Relaxed point defects in YNiSi (P63/mmc)

Each is one defect in a periodic cell, named by the atoms that it adds and removes. Nearby atoms may have rearranged, and its site needn't be the most stable one. Unless it was free, the lattice is the bulk crystal's, which may come from another functional.

One Y vacancy (Ni16Si16Y15), relaxed in r2SCAN:
47
Lattice="9.8332 -3.4063 0 -5.8999 -3.4063 8.1293 -3.9333 -20.4378 16.2585" pbc="T T T"
Ni 7.887 -4.53 2.041
Si 0.005 -2.269 2.049
Y -1.973 -3.396 4.065
Y 1.967 -3.406 4.065
Ni 3.924 -9.067 6.1
Si 1.956 -7.954 6.054
Si 5.896 -7.952 6.08
Ni -1.975 -5.667 6.109
Ni 1.976 -5.693 6.1
Si 0.001 -4.543 6.114
Y -1.967 -10.219 8.129
Y 1.967 -10.205 8.124
Y -3.934 -6.812 8.129
Y 0.012 -6.819 8.124
Si 1.967 -12.491 10.144
Ni 3.928 -11.342 10.15
Si 0.002 -9.082 10.139
Ni 5.903 -14.759 10.157
Si -1.963 -12.498 10.153
Ni 0.006 -11.354 10.181
Si -3.939 -9.076 10.153
Ni -1.963 -7.944 10.181
Y 1.972 -17.029 12.195
Y -3.921 -13.647 12.194
Y 0 -13.625 12.194
Y -5.912 -10.197 12.194
Y -1.972 -10.222 12.193
Ni 1.963 -19.307 14.206
Si -0.002 -18.168 14.249
Si 3.939 -18.174 14.235
Ni -3.928 -15.908 14.238
Ni -0.006 -15.897 14.206
Si -1.967 -14.759 14.244
Si 1.963 -14.752 14.235
Ni -5.903 -12.492 14.231
Y -0.012 -20.431 16.264
Y -5.9 -17.032 16.259
Y -1.967 -17.045 16.264
Si -0.001 -22.708 18.273
Ni -1.976 -21.557 18.288
Ni 1.975 -21.584 18.279
Si -5.896 -19.299 18.307
Si -1.956 -19.296 18.334
Ni -3.924 -18.183 18.288
Y -7.861 -20.448 20.323
Si -0.005 -24.981 22.339
Ni -7.887 -22.72 22.347

One Ni vacancy (Ni15Si16Y16), relaxed in r2SCAN:
47
Lattice="9.8332 -3.4063 0 -5.8999 -3.4063 8.1293 -3.9333 -20.4378 16.2585" pbc="T T T"
Y -0.005 -0.025 0.029
Ni 7.882 -4.54 2.032
Si -0.016 -2.323 2.032
Y 3.938 -6.804 4.076
Y -1.975 -3.403 4.086
Ni 3.924 -9.089 6.097
Si 5.887 -7.956 6.097
Si 1.965 -7.941 6.092
Ni -1.972 -5.681 6.068
Ni 1.968 -5.676 6.117
Si 0.005 -4.546 6.092
Y 1.958 -10.216 8.108
Y 5.909 -10.219 8.118
Y -0.004 -6.815 8.11
Ni 5.879 -14.728 10.162
Si -2.02 -12.478 10.162
Si 1.955 -12.385 10.162
Ni -0.032 -11.361 10.162
Ni 3.951 -11.389 10.162
Si -3.905 -9.067 10.162
Si 0.019 -9.088 10.162
Ni -1.948 -7.937 10.162
Y -3.935 -13.634 12.215
Y -0.024 -13.618 12.165
Y 3.947 -13.618 12.174
Ni 1.957 -19.308 14.226
Si -0.001 -18.16 14.231
Si 3.92 -18.175 14.226
Ni 0.001 -15.895 14.207
Si -1.961 -14.765 14.231
Si 1.965 -14.762 14.155
Ni -5.906 -12.492 14.197
Ni -3.939 -15.9 14.255
Y -0.001 -20.447 16.238
Y 1.971 -17.023 16.247
Y -5.924 -17.024 16.287
Y -1.953 -17.024 16.278
Si 0.006 -22.691 18.291
Ni -1.988 -21.597 18.291
Ni 1.976 -21.561 18.291
Si -1.881 -19.365 18.291
Si -5.965 -19.34 18.291
Y -1.957 -23.844 20.334
Y -3.939 -20.462 20.294
Y -7.871 -20.44 20.343
Si -0.002 -24.98 22.426
Ni -7.873 -22.711 22.385

One Si vacancy (Ni16Si15Y16), relaxed in r2SCAN:
47
Lattice="9.8332 -3.4063 0 -5.8999 -3.4063 8.1293 -3.9333 -20.4378 16.2585" pbc="T T T"
Y -0.001 -0.004 0.004
Ni 7.865 -4.541 2.029
Si -0.003 -2.272 2.032
Y 7.856 -6.809 4.067
Y 1.963 -3.406 4.061
Ni 3.913 -9.093 6.097
Si 1.95 -7.952 6.097
Si 5.895 -7.953 6.097
Ni -1.974 -5.723 6.097
Ni 1.967 -5.677 6.097
Si -0.011 -4.554 6.097
Y 1.965 -10.23 8.127
Y 5.895 -10.216 8.105
Y 0.004 -6.81 8.12
Si -3.932 -9.083 10.133
Si -0.006 -9.084 10.139
Ni -1.966 -7.948 10.09
Ni 5.899 -14.76 10.165
Si -1.969 -12.491 10.162
Si 1.963 -12.495 10.184
Ni -0.004 -11.357 10.162
Ni 3.933 -11.356 10.165
Y 1.967 -17.037 12.218
Y 5.898 -17.043 12.197
Y -0.005 -13.622 12.218
Y -5.895 -10.216 12.203
Y -1.968 -10.223 12.19
Ni 1.948 -19.316 14.226
Si -0.007 -18.156 14.226
Si 3.927 -18.169 14.226
Ni -3.933 -15.891 14.226
Ni 0.051 -15.867 14.226
Si -1.961 -14.772 14.226
Ni -5.943 -12.474 14.226
Y 1.967 -17.037 16.235
Y -0.011 -20.434 16.256
Y -5.904 -17.031 16.262
Y -1.975 -17.036 16.255
Si -0.003 -22.714 18.268
Ni -1.971 -21.576 18.291
Ni 1.967 -21.575 18.287
Si -5.898 -19.302 18.32
Si -1.973 -19.303 18.314
Ni -3.932 -18.166 18.363
Y 1.958 -23.849 20.327
Si 0.004 -24.977 22.355
Ni -7.862 -22.711 22.355
